Relaxed structures from a DFT study of a free-standing (101) film of 8 cation layers cut from polar orthorhombic (Pca21) HfO2; polar axis c, with 1 × (O replaced by N on the positive face and O replaced by F on the negative face) per 36 Å² cell

They can include metastable forms, forms that only their symmetry keeps from distorting, and reference structures, such as a clean host or a free molecule. Many lattices were held, and may come from another functional. Learned potentials proposed many of the starting structures, and made any amorphous part.

A film (1 F, 16 Hf, 1 N and 30 O atoms), relaxed in r2SCAN+rVV10:
48
Lattice="5.0147 0 0 0 7.2581 0 0 0 29.4" pbc="T T F"
O 2.083 5.826 6.985
O 2.118 2.168 7.681
O 4.505 3.373 7.835
Hf 1.278 4.163 7.796
Hf 1.454 0.223 8.017
O 0.245 5.892 8.64
Hf 3.618 2.285 9.309
N 2.729 0.167 9.5
O 2.271 4.072 9.541
O 0.302 1.196 9.565
Hf 3.737 5.626 9.876
O 4.649 3.856 10.518
Hf 1.385 0.385 11.235
O 2.713 2.112 11.296
O 2.309 5.608 11.542
O 4.681 6.53 11.472
Hf 1.332 3.722 11.572
O 0.391 1.979 12.296
O 2.311 0.235 13.167
O 0.357 4.616 13.249
Hf 3.672 5.729 13.159
Hf 3.68 1.844 13.328
O 2.716 3.711 13.324
O 4.64 0.113 14.126
Hf 1.339 3.822 14.946
O 4.659 2.705 15.042
O 2.697 5.618 15.014
O 2.298 1.833 15.124
Hf 1.33 7.239 15.18
O 0.352 5.474 15.884
Hf 3.661 1.969 16.739
O 2.329 3.738 16.782
O 0.377 0.825 16.915
Hf 3.682 5.331 16.952
O 2.763 7.241 16.982
O 4.653 3.566 17.658
Hf 1.408 0.124 18.606
O 2.634 1.958 18.639
O 2.235 5.358 18.702
O 4.747 6.091 18.74
Hf 1.21 3.476 18.92
O 0.342 1.568 19.588
Hf 3.524 5.426 20.227
O 2.785 0.065 20.436
O 4.889 3.938 20.422
Hf 3.689 2.067 20.582
O 2.445 3.699 20.645
F 4.063 1.679 22.415

A film (1 F, 16 Hf, 1 N and 30 O atoms), relaxed in r2SCAN+rVV10:
48
Lattice="5.0147 0 0 0 7.2581 0 0 0 28.7" pbc="T T F"
O 4.512 2.925 6.978
O 2.053 2.08 7.118
O 2.371 5.619 7.062
Hf 1.387 0.17 7.438
Hf 1.042 4.006 7.494
O 5.007 5.874 7.598
Hf 3.593 2.162 8.599
O 0.242 1.018 8.937
N 2.65 0.192 8.955
O 2.416 3.88 8.999
Hf 3.578 5.619 8.964
O 4.947 3.85 9.382
Hf 1.332 0.318 10.626
O 2.749 2.08 10.707
O 4.681 6.377 10.691
O 2.296 5.562 10.831
Hf 1.374 3.67 10.897
O 0.348 1.985 11.561
Hf 3.679 5.707 12.413
O 2.308 0.193 12.511
O 0.333 4.551 12.536
O 2.715 3.705 12.649
Hf 3.664 1.819 12.654
O 4.679 0.078 13.363
Hf 1.335 3.811 14.257
O 2.706 5.602 14.321
O 2.299 1.813 14.436
O 4.668 2.674 14.361
Hf 1.336 7.21 14.492
O 0.348 5.456 15.184
Hf 3.659 1.953 16.055
O 2.322 3.719 16.092
O 0.368 0.798 16.22
Hf 3.674 5.313 16.254
O 2.759 7.224 16.294
O 4.647 3.552 16.967
Hf 1.4 0.106 17.914
O 2.624 1.942 17.95
O 2.231 5.34 18.007
O 4.744 6.071 18.049
Hf 1.203 3.461 18.232
O 0.331 1.551 18.892
Hf 3.517 5.41 19.532
O 2.776 0.047 19.742
O 4.88 3.918 19.733
Hf 3.68 2.051 19.89
O 2.436 3.684 19.955
F 4.053 1.656 21.722

A film (1 F, 16 Hf, 1 N and 30 O atoms), relaxed in r2SCAN+rVV10:
48
Lattice="5.0147 0 0 0 7.2581 0 0 0 29.1" pbc="T T F"
O 2.076 5.807 7.024
O 2.118 2.149 7.728
Hf 1.277 4.146 7.843
O 4.503 3.358 7.881
Hf 1.454 0.203 8.061
O 0.25 5.871 8.694
Hf 3.617 2.266 9.353
N 2.73 0.146 9.545
O 0.301 1.176 9.607
O 2.272 4.052 9.587
Hf 3.738 5.606 9.925
O 4.65 3.836 10.567
Hf 1.384 0.362 11.279
O 2.714 2.093 11.34
O 4.68 6.51 11.521
Hf 1.333 3.703 11.62
O 2.311 5.585 11.589
O 0.392 1.956 12.333
O 2.312 0.213 13.207
Hf 3.67 5.707 13.212
O 0.362 4.602 13.301
Hf 3.679 1.817 13.358
O 2.72 3.688 13.376
O 4.642 0.09 14.17
Hf 1.348 3.81 14.998
O 4.678 2.666 15.063
O 2.7 5.609 15.068
O 2.3 1.806 15.168
Hf 1.326 7.21 15.232
O 0.349 5.448 15.949
Hf 3.691 1.94 16.736
O 2.362 3.733 16.811
O 0.368 0.765 16.959
Hf 3.685 5.311 17.048
O 2.772 7.218 17.061
O 4.694 3.511 17.662
O 2.633 2.007 18.638
Hf 1.394 0.036 18.669
O 2.279 5.322 18.81
O 4.785 5.988 18.864
Hf 1.198 3.546 18.968
O 0.33 1.502 19.611
O 2.706 0.119 20.408
Hf 3.591 1.978 20.384
O 4.846 3.779 20.434
Hf 3.607 5.376 20.474
O 2.433 3.609 20.76
F 4.415 6.116 22.076
